Relaxed structures from a DFT study of the reaction AsH2* → AsH* + H* (decomposition of an adsorbed fragment; the group's H moves to a surface Si atom that is bonded to its site, and its As atom bonds to a surface Si atom that is bonded to its site) at neighbouring atoms of two dimers in one row (Si-AsH2 and Si-H) on otherwise clean Si(001)-2×1

They can include metastable forms and reference structures, such as a clean host or a free molecule. Learned potentials proposed many of the starting structures, and made any amorphous part.

A slab (AsH35Si112), relaxed in r2SCAN+rVV10 with the first 64 atoms held:
148
Lattice="15.3748 0 0 0 15.3748 0 0 0 25" pbc="T T F"
H 1.922 0.789 6
H 5.766 0.789 6
H 9.609 0.789 6
H 13.453 0.789 6
H 1.922 3.055 6
H 5.766 3.055 6
H 9.609 3.055 6
H 13.453 3.055 6
H 1.922 4.633 6
H 5.766 4.633 6
H 9.609 4.633 6
H 13.453 4.633 6
H 1.922 6.899 6
H 5.766 6.899 6
H 9.609 6.899 6
H 13.453 6.899 6
H 1.922 8.476 6
H 5.766 8.476 6
H 9.609 8.476 6
H 13.453 8.476 6
H 1.922 10.742 6
H 5.766 10.742 6
H 9.609 10.742 6
H 13.453 10.742 6
H 1.922 12.32 6
H 5.766 12.32 6
H 9.609 12.32 6
H 13.453 12.32 6
H 1.922 14.586 6
H 5.766 14.586 6
H 9.609 14.586 6
H 13.453 14.586 6
Si 1.922 1.922 6.968
Si 5.766 1.922 6.968
Si 9.609 1.922 6.968
Si 13.453 1.922 6.968
Si 1.922 5.766 6.968
Si 5.766 5.766 6.968
Si 9.609 5.766 6.968
Si 13.453 5.766 6.968
Si 1.922 9.609 6.968
Si 5.766 9.609 6.968
Si 9.609 9.609 6.968
Si 13.453 9.609 6.968
Si 1.922 13.453 6.968
Si 5.766 13.453 6.968
Si 9.609 13.453 6.968
Si 13.453 13.453 6.968
Si 0 1.922 8.327
Si 3.844 1.922 8.327
Si 7.687 1.922 8.327
Si 11.531 1.922 8.327
Si 0 5.766 8.327
Si 3.844 5.766 8.327
Si 7.687 5.766 8.327
Si 11.531 5.766 8.327
Si 0 9.609 8.327
Si 3.844 9.609 8.327
Si 7.687 9.609 8.327
Si 11.531 9.609 8.327
Si 0 13.453 8.327
Si 3.844 13.453 8.327
Si 7.687 13.453 8.327
Si 11.531 13.453 8.327
Si 3.866 0 9.686
Si 7.631 -0.001 9.687
Si 11.546 0 9.686
Si 15.315 0.002 9.679
Si 3.9 3.839 9.673
Si 7.682 3.846 9.692
Si 11.581 3.847 9.693
Si 15.358 3.84 9.681
Si 3.86 7.687 9.682
Si 7.632 7.689 9.685
Si 11.55 7.687 9.686
Si 15.315 7.686 9.677
Si 3.9 11.535 9.673
Si 7.677 11.529 9.69
Si 11.577 11.526 9.69
Si 15.362 11.534 9.678
Si 1.894 0.001 10.938
Si 1.951 3.842 10.938
Si 1.891 7.687 10.939
Si 1.952 11.533 10.938
Si 9.637 3.874 10.988
Si 9.586 7.692 10.953
Si 9.631 11.5 10.982
Si 9.585 15.369 10.957
Si 13.429 0.008 11.133
Si 5.784 3.826 11.117
Si 13.483 3.835 11.131
Si 5.738 7.69 11.132
Si 13.435 7.68 11.133
Si 5.781 11.549 11.119
Si 13.482 11.54 11.12
Si 5.742 15.373 11.146
Si 1.923 1.921 12.265
Si 9.608 1.925 12.283
Si 1.918 5.764 12.264
Si 9.636 5.812 12.323
Si 1.921 9.61 12.264
Si 9.609 9.571 12.324
Si 9.577 13.439 12.277
Si 1.925 13.455 12.265
Si 5.733 5.742 12.505
Si 13.457 5.747 12.533
Si 5.741 9.632 12.511
Si 13.477 9.623 12.513
Si 13.473 13.459 12.529
Si 5.765 1.922 12.551
Si 13.454 1.921 12.553
Si 5.773 13.454 12.555
Si 0.109 1.812 13.802
Si 7.789 1.807 13.816
Si 3.736 2.029 13.803
Si 11.428 2.03 13.817
Si 3.734 5.651 13.794
Si 11.448 5.713 13.811
Si 7.736 5.786 13.767
Si 0.102 5.869 13.795
Si 0.107 9.5 13.796
Si 7.745 9.629 13.771
Si 11.47 9.602 13.771
Si 3.737 9.724 13.792
Si 3.74 13.347 13.799
Si 11.442 13.419 13.767
Si 7.804 13.512 13.808
Si 0.112 13.563 13.801
Si 2.854 -0.001 14.537
Si 10.495 0.025 14.547
Si 0.992 3.843 14.533
Si 2.866 7.689 14.52
Si 0.989 11.529 14.532
Si 8.701 3.816 14.552
Si 10.762 11.515 14.942
Si 8.362 11.55 14.993
Si 7.89 7.705 15.073
Si 11.458 7.672 15.108
Si 10.919 3.869 15.226
Si 0.64 7.684 15.25
Si 8.28 15.353 15.249
Si 0.629 0 15.264
Si 3.216 3.844 15.263
Si 3.212 11.533 15.257
H 12.695 7.693 15.952
H 7.862 11.529 16.398
As 9.642 7.842 16.652
H 9.627 6.342 16.927

A slab (AsH35Si112), relaxed in r2SCAN+rVV10 with the first 64 atoms held:
148
Lattice="15.3748 0 0 0 15.3748 0 0 0 25" pbc="T T F"
H 1.922 0.789 6
H 5.766 0.789 6
H 9.609 0.789 6
H 13.453 0.789 6
H 1.922 3.055 6
H 5.766 3.055 6
H 9.609 3.055 6
H 13.453 3.055 6
H 1.922 4.633 6
H 5.766 4.633 6
H 9.609 4.633 6
H 13.453 4.633 6
H 1.922 6.899 6
H 5.766 6.899 6
H 9.609 6.899 6
H 13.453 6.899 6
H 1.922 8.476 6
H 5.766 8.476 6
H 9.609 8.476 6
H 13.453 8.476 6
H 1.922 10.742 6
H 5.766 10.742 6
H 9.609 10.742 6
H 13.453 10.742 6
H 1.922 12.32 6
H 5.766 12.32 6
H 9.609 12.32 6
H 13.453 12.32 6
H 1.922 14.586 6
H 5.766 14.586 6
H 9.609 14.586 6
H 13.453 14.586 6
Si 1.922 1.922 6.968
Si 5.766 1.922 6.968
Si 9.609 1.922 6.968
Si 13.453 1.922 6.968
Si 1.922 5.766 6.968
Si 5.766 5.766 6.968
Si 9.609 5.766 6.968
Si 13.453 5.766 6.968
Si 1.922 9.609 6.968
Si 5.766 9.609 6.968
Si 9.609 9.609 6.968
Si 13.453 9.609 6.968
Si 1.922 13.453 6.968
Si 5.766 13.453 6.968
Si 9.609 13.453 6.968
Si 13.453 13.453 6.968
Si 0 1.922 8.327
Si 3.844 1.922 8.327
Si 7.687 1.922 8.327
Si 11.531 1.922 8.327
Si 0 5.766 8.327
Si 3.844 5.766 8.327
Si 7.687 5.766 8.327
Si 11.531 5.766 8.327
Si 0 9.609 8.327
Si 3.844 9.609 8.327
Si 7.687 9.609 8.327
Si 11.531 9.609 8.327
Si 0 13.453 8.327
Si 3.844 13.453 8.327
Si 7.687 13.453 8.327
Si 11.531 13.453 8.327
Si 3.87 0 9.688
Si 7.649 0 9.696
Si 11.549 0 9.688
Si 15.32 0 9.677
Si 3.897 3.843 9.676
Si 7.665 3.841 9.682
Si 11.574 3.841 9.69
Si 15.349 3.843 9.687
Si 3.871 7.688 9.689
Si 7.648 7.689 9.694
Si 11.55 7.689 9.686
Si 15.32 7.688 9.678
Si 3.894 11.531 9.673
Si 7.656 11.532 9.671
Si 11.583 11.532 9.679
Si 15.352 11.532 9.684
Si 1.897 0 10.939
Si 1.946 3.844 10.939
Si 1.897 7.687 10.939
Si 1.947 11.531 10.939
Si 9.617 11.531 10.922
Si 9.602 -0.001 10.979
Si 9.617 3.836 10.958
Si 9.602 7.697 10.973
Si 13.437 -0.001 11.13
Si 5.78 3.842 11.126
Si 13.468 3.842 11.142
Si 5.754 7.689 11.145
Si 13.436 7.69 11.129
Si 5.776 11.531 11.119
Si 13.472 11.531 11.135
Si 5.753 15.373 11.146
Si 1.922 1.922 12.264
Si 9.609 1.925 12.306
Si 1.922 5.766 12.266
Si 9.609 5.758 12.272
Si 1.922 9.609 12.265
Si 9.609 9.638 12.267
Si 9.609 13.431 12.261
Si 1.922 13.453 12.266
Si 5.749 1.928 12.545
Si 13.47 1.915 12.546
Si 5.752 5.755 12.54
Si 13.467 5.77 12.54
Si 5.757 9.624 12.539
Si 13.462 9.61 12.54
Si 5.756 13.44 12.539
Si 13.463 13.454 12.539
Si 0.114 1.81 13.803
Si 7.771 1.922 13.798
Si 11.448 1.917 13.798
Si 3.73 2.033 13.803
Si 3.734 5.655 13.802
Si 7.788 5.747 13.767
Si 11.431 5.752 13.767
Si 0.11 5.876 13.802
Si 0.108 9.499 13.8
Si 3.736 9.721 13.799
Si 7.797 9.656 13.765
Si 11.422 9.651 13.765
Si 3.736 13.341 13.801
Si 7.795 13.417 13.762
Si 11.423 13.423 13.762
Si 0.108 13.561 13.801
Si 0.988 3.844 14.536
Si 2.857 7.689 14.533
Si 0.988 11.53 14.534
Si 2.857 15.373 14.534
Si 8.453 3.842 14.927
Si 10.781 3.842 14.927
Si 8.426 7.702 14.864
Si 10.779 7.703 14.864
Si 8.441 15.352 14.888
Si 10.761 15.352 14.887
Si 8.412 11.536 15.026
Si 10.816 11.537 15.024
Si 3.211 3.845 15.265
Si 0.634 7.688 15.262
Si 3.211 11.531 15.262
Si 0.634 15.372 15.263
H 7.862 11.538 16.413
H 11.369 11.54 16.409
H 9.604 6.272 17.044
As 9.603 7.797 16.959

A slab (AsH35Si112), relaxed in r2SCAN+rVV10 with the first 64 atoms held:
148
Lattice="15.3748 0 0 0 15.3748 0 0 0 25" pbc="T T F"
H 1.922 0.789 6
H 5.766 0.789 6
H 9.609 0.789 6
H 13.453 0.789 6
H 1.922 3.055 6
H 5.766 3.055 6
H 9.609 3.055 6
H 13.453 3.055 6
H 1.922 4.633 6
H 5.766 4.633 6
H 9.609 4.633 6
H 13.453 4.633 6
H 1.922 6.899 6
H 5.766 6.899 6
H 9.609 6.899 6
H 13.453 6.899 6
H 1.922 8.476 6
H 5.766 8.476 6
H 9.609 8.476 6
H 13.453 8.476 6
H 1.922 10.742 6
H 5.766 10.742 6
H 9.609 10.742 6
H 13.453 10.742 6
H 1.922 12.32 6
H 5.766 12.32 6
H 9.609 12.32 6
H 13.453 12.32 6
H 1.922 14.586 6
H 5.766 14.586 6
H 9.609 14.586 6
H 13.453 14.586 6
Si 1.922 1.922 6.968
Si 5.766 1.922 6.968
Si 9.609 1.922 6.968
Si 13.453 1.922 6.968
Si 1.922 5.766 6.968
Si 5.766 5.766 6.968
Si 9.609 5.766 6.968
Si 13.453 5.766 6.968
Si 1.922 9.609 6.968
Si 5.766 9.609 6.968
Si 9.609 9.609 6.968
Si 13.453 9.609 6.968
Si 1.922 13.453 6.968
Si 5.766 13.453 6.968
Si 9.609 13.453 6.968
Si 13.453 13.453 6.968
Si 0 1.922 8.327
Si 3.844 1.922 8.327
Si 7.687 1.922 8.327
Si 11.531 1.922 8.327
Si 0 5.766 8.327
Si 3.844 5.766 8.327
Si 7.687 5.766 8.327
Si 11.531 5.766 8.327
Si 0 9.609 8.327
Si 3.844 9.609 8.327
Si 7.687 9.609 8.327
Si 11.531 9.609 8.327
Si 0 13.453 8.327
Si 3.844 13.453 8.327
Si 7.687 13.453 8.327
Si 11.531 13.453 8.327
Si 3.868 0 9.686
Si 7.653 0 9.696
Si 11.556 0 9.688
Si 15.321 0 9.676
Si 3.894 3.843 9.674
Si 7.657 3.844 9.674
Si 11.58 3.841 9.684
Si 15.348 3.842 9.687
Si 3.872 7.687 9.69
Si 7.65 7.688 9.698
Si 11.545 7.687 9.692
Si 15.321 7.687 9.676
Si 3.894 11.531 9.674
Si 7.657 11.531 9.674
Si 11.58 11.533 9.684
Si 15.348 11.533 9.687
Si 1.897 0 10.94
Si 1.945 3.844 10.938
Si 9.614 3.847 10.931
Si 1.898 7.687 10.938
Si 1.945 11.531 10.938
Si 9.614 11.527 10.931
Si 9.609 0 10.98
Si 9.599 7.686 10.99
Si 5.754 0 11.136
Si 13.443 0 11.133
Si 5.776 3.845 11.121
Si 13.468 3.835 11.144
Si 5.756 7.686 11.148
Si 13.438 7.687 11.126
Si 5.776 11.53 11.121
Si 13.467 11.54 11.144
Si 1.923 1.923 12.266
Si 9.637 1.945 12.276
Si 9.608 5.738 12.281
Si 1.924 5.765 12.265
Si 1.924 9.609 12.264
Si 9.608 9.634 12.282
Si 9.637 13.429 12.275
Si 1.922 13.452 12.266
Si 5.752 1.927 12.531
Si 5.76 5.752 12.544
Si 13.469 5.766 12.533
Si 5.757 9.622 12.542
Si 13.47 9.609 12.533
Si 5.752 13.447 12.531
Si 13.452 1.912 12.554
Si 13.453 13.464 12.553
Si 0.108 1.811 13.801
Si 11.424 1.868 13.806
Si 3.737 2.035 13.8
Si 7.785 1.972 13.766
Si 3.738 5.654 13.8
Si 7.795 5.721 13.779
Si 11.44 5.728 13.765
Si 0.11 5.874 13.799
Si 0.111 9.499 13.8
Si 11.442 9.65 13.764
Si 3.736 9.721 13.799
Si 7.793 9.657 13.777
Si 3.737 13.341 13.8
Si 7.785 13.405 13.766
Si 11.424 13.51 13.806
Si 0.107 13.563 13.801
Si 2.863 0.001 14.532
Si 8.75 0.001 14.527
Si 0.988 3.842 14.534
Si 2.859 7.687 14.532
Si 0.988 11.532 14.534
Si 10.791 7.688 14.847
Si 8.434 7.689 14.855
Si 8.445 3.84 15.033
Si 10.835 3.818 14.963
Si 8.443 11.537 15.031
Si 10.833 11.559 14.959
Si 10.952 0.001 15.192
Si 0.642 0 15.259
Si 3.212 3.845 15.262
Si 0.635 7.686 15.26
Si 3.212 11.53 15.262
H 7.891 3.814 16.416
H 7.892 11.559 16.416
As 9.621 7.594 16.945
H 9.629 9.119 17.036

A slab (AsH35Si112), relaxed in r2SCAN+rVV10 with the first 64 atoms held:
148
Lattice="15.3748 0 0 0 15.3748 0 0 0 25" pbc="T T F"
H 1.922 0.789 6
H 5.766 0.789 6
H 9.609 0.789 6
H 13.453 0.789 6
H 1.922 3.055 6
H 5.766 3.055 6
H 9.609 3.055 6
H 13.453 3.055 6
H 1.922 4.633 6
H 5.766 4.633 6
H 9.609 4.633 6
H 13.453 4.633 6
H 1.922 6.899 6
H 5.766 6.899 6
H 9.609 6.899 6
H 13.453 6.899 6
H 1.922 8.476 6
H 5.766 8.476 6
H 9.609 8.476 6
H 13.453 8.476 6
H 1.922 10.742 6
H 5.766 10.742 6
H 9.609 10.742 6
H 13.453 10.742 6
H 1.922 12.32 6
H 5.766 12.32 6
H 9.609 12.32 6
H 13.453 12.32 6
H 1.922 14.586 6
H 5.766 14.586 6
H 9.609 14.586 6
H 13.453 14.586 6
Si 1.922 1.922 6.968
Si 5.766 1.922 6.968
Si 9.609 1.922 6.968
Si 13.453 1.922 6.968
Si 1.922 5.766 6.968
Si 5.766 5.766 6.968
Si 9.609 5.766 6.968
Si 13.453 5.766 6.968
Si 1.922 9.609 6.968
Si 5.766 9.609 6.968
Si 9.609 9.609 6.968
Si 13.453 9.609 6.968
Si 1.922 13.453 6.968
Si 5.766 13.453 6.968
Si 9.609 13.453 6.968
Si 13.453 13.453 6.968
Si 0 1.922 8.327
Si 3.844 1.922 8.327
Si 7.687 1.922 8.327
Si 11.531 1.922 8.327
Si 0 5.766 8.327
Si 3.844 5.766 8.327
Si 7.687 5.766 8.327
Si 11.531 5.766 8.327
Si 0 9.609 8.327
Si 3.844 9.609 8.327
Si 7.687 9.609 8.327
Si 11.531 9.609 8.327
Si 0 13.453 8.327
Si 3.844 13.453 8.327
Si 7.687 13.453 8.327
Si 11.531 13.453 8.327
Si 3.866 0 9.688
Si 7.632 0 9.689
Si 11.546 0.001 9.687
Si 15.315 0.002 9.679
Si 3.902 3.841 9.678
Si 7.669 3.84 9.68
Si 11.591 3.843 9.682
Si 15.354 3.843 9.686
Si 3.866 7.687 9.688
Si 7.645 7.689 9.694
Si 11.547 7.687 9.69
Si 15.312 7.686 9.683
Si 3.903 11.533 9.678
Si 7.659 11.533 9.675
Si 11.587 11.531 9.679
Si 15.357 11.532 9.683
Si 1.893 0 10.939
Si 1.95 3.844 10.939
Si 9.633 3.841 10.938
Si 1.893 7.687 10.939
Si 1.951 11.531 10.939
Si 9.624 11.53 10.924
Si 9.596 7.697 10.976
Si 9.585 15.37 10.96
Si 13.429 0.009 11.133
Si 5.788 3.832 11.129
Si 13.477 3.845 11.143
Si 5.75 7.691 11.142
Si 13.428 7.682 11.144
Si 5.785 11.539 11.134
Si 13.476 11.531 11.132
Si 5.744 15.37 11.148
Si 1.922 1.922 12.265
Si 9.613 1.927 12.281
Si 1.919 5.766 12.267
Si 9.64 5.752 12.272
Si 1.922 9.609 12.266
Si 9.611 9.637 12.274
Si 9.577 13.436 12.258
Si 1.922 13.453 12.265
Si 5.745 5.752 12.53
Si 5.759 9.62 12.542
Si 13.462 9.614 12.541
Si 13.467 13.46 12.529
Si 5.766 1.921 12.554
Si 13.453 1.923 12.554
Si 13.445 5.758 12.56
Si 5.775 13.451 12.559
Si 11.426 13.424 13.748
Si 0.108 1.814 13.803
Si 7.791 1.801 13.819
Si 3.735 2.029 13.803
Si 11.432 2.042 13.825
Si 3.732 5.655 13.802
Si 11.412 5.657 13.808
Si 7.779 5.752 13.762
Si 0.104 5.872 13.802
Si 0.108 9.498 13.801
Si 3.736 9.722 13.8
Si 7.798 9.652 13.771
Si 11.426 9.655 13.772
Si 3.739 13.345 13.798
Si 7.815 13.506 13.803
Si 0.108 13.561 13.801
Si 10.496 0.035 14.533
Si 0.992 3.844 14.538
Si 2.855 7.69 14.532
Si 0.989 11.529 14.534
Si 2.852 15.372 14.535
Si 8.731 3.789 14.562
Si 8.469 7.693 14.858
Si 10.822 7.674 14.851
Si 10.785 11.548 15.021
Si 8.382 11.563 15.013
Si 8.288 15.346 15.244
Si 0.628 -0.001 15.263
Si 3.216 3.842 15.266
Si 10.944 3.851 15.287
Si 0.632 7.685 15.263
Si 3.211 11.534 15.261
H 7.857 11.546 16.41
H 11.35 11.578 16.401
As 9.642 7.784 16.948
H 9.667 6.26 17.04

A slab (AsH35Si112), relaxed in r2SCAN+rVV10 with the first 64 atoms held:
148
Lattice="15.3748 0 0 0 15.3748 0 0 0 25" pbc="T T F"
H 1.922 0.789 6
H 5.766 0.789 6
H 9.609 0.789 6
H 13.453 0.789 6
H 1.922 3.055 6
H 5.766 3.055 6
H 9.609 3.055 6
H 13.453 3.055 6
H 1.922 4.633 6
H 5.766 4.633 6
H 9.609 4.633 6
H 13.453 4.633 6
H 1.922 6.899 6
H 5.766 6.899 6
H 9.609 6.899 6
H 13.453 6.899 6
H 1.922 8.476 6
H 5.766 8.476 6
H 9.609 8.476 6
H 13.453 8.476 6
H 1.922 10.742 6
H 5.766 10.742 6
H 9.609 10.742 6
H 13.453 10.742 6
H 1.922 12.32 6
H 5.766 12.32 6
H 9.609 12.32 6
H 13.453 12.32 6
H 1.922 14.586 6
H 5.766 14.586 6
H 9.609 14.586 6
H 13.453 14.586 6
Si 1.922 1.922 6.968
Si 5.766 1.922 6.968
Si 9.609 1.922 6.968
Si 13.453 1.922 6.968
Si 1.922 5.766 6.968
Si 5.766 5.766 6.968
Si 9.609 5.766 6.968
Si 13.453 5.766 6.968
Si 1.922 9.609 6.968
Si 5.766 9.609 6.968
Si 9.609 9.609 6.968
Si 13.453 9.609 6.968
Si 1.922 13.453 6.968
Si 5.766 13.453 6.968
Si 9.609 13.453 6.968
Si 13.453 13.453 6.968
Si 0 1.922 8.327
Si 3.844 1.922 8.327
Si 7.687 1.922 8.327
Si 11.531 1.922 8.327
Si 0 5.766 8.327
Si 3.844 5.766 8.327
Si 7.687 5.766 8.327
Si 11.531 5.766 8.327
Si 0 9.609 8.327
Si 3.844 9.609 8.327
Si 7.687 9.609 8.327
Si 11.531 9.609 8.327
Si 0 13.453 8.327
Si 3.844 13.453 8.327
Si 7.687 13.453 8.327
Si 11.531 13.453 8.327
Si 3.869 0 9.685
Si 7.637 0 9.691
Si 11.542 0 9.689
Si 15.32 0 9.675
Si 3.902 3.842 9.677
Si 7.663 3.841 9.679
Si 11.585 3.843 9.68
Si 15.357 3.843 9.685
Si 3.869 7.687 9.686
Si 7.65 7.688 9.698
Si 11.543 7.688 9.692
Si 15.317 7.687 9.679
Si 3.901 11.533 9.677
Si 7.663 11.533 9.678
Si 11.585 11.531 9.68
Si 15.356 11.532 9.685
Si 1.897 0 10.937
Si 1.951 3.843 10.94
Si 9.628 3.843 10.934
Si 1.896 7.688 10.937
Si 1.951 11.532 10.94
Si 9.627 11.532 10.934
Si 9.59 0 10.974
Si 9.6 7.686 10.993
Si 5.744 0 11.145
Si 13.433 0 11.123
Si 5.783 3.835 11.131
Si 13.474 3.844 11.134
Si 5.75 7.687 11.141
Si 13.432 7.687 11.132
Si 5.782 11.54 11.131
Si 13.474 11.531 11.134
Si 1.924 1.92 12.265
Si 9.575 1.939 12.276
Si 9.604 5.736 12.283
Si 1.921 5.767 12.265
Si 1.922 9.609 12.265
Si 9.604 9.637 12.284
Si 9.575 13.435 12.276
Si 1.924 13.456 12.265
Si 13.47 1.916 12.533
Si 5.754 5.754 12.535
Si 13.464 5.764 12.54
Si 5.752 9.62 12.533
Si 13.466 9.611 12.54
Si 13.47 13.46 12.532
Si 5.77 1.921 12.554
Si 5.77 13.454 12.553
Si 0.111 1.809 13.802
Si 7.799 1.867 13.807
Si 3.739 2.027 13.799
Si 11.438 1.962 13.77
Si 3.736 5.656 13.798
Si 7.783 5.719 13.773
Si 11.431 5.727 13.774
Si 0.109 5.876 13.801
Si 0.11 9.497 13.802
Si 3.735 9.72 13.798
Si 7.78 9.659 13.771
Si 11.433 9.652 13.774
Si 3.74 13.348 13.8
Si 11.439 13.414 13.769
Si 7.798 13.509 13.806
Si 0.111 13.564 13.801
Si 2.854 0.001 14.538
Si 10.454 0.001 14.534
Si 0.989 3.843 14.532
Si 2.858 7.688 14.534
Si 0.989 11.53 14.533
Si 8.42 7.689 14.848
Si 10.778 7.688 14.851
Si 8.358 3.81 15.014
Si 10.754 3.838 14.977
Si 10.754 11.539 14.977
Si 8.358 11.566 15.013
Si 8.247 0 15.208
Si 0.628 -0.001 15.268
Si 3.211 3.842 15.255
Si 0.633 7.686 15.265
Si 3.211 11.534 15.256
H 7.842 3.833 16.412
H 7.843 11.541 16.412
As 9.599 7.596 16.944
H 9.606 9.121 17.031
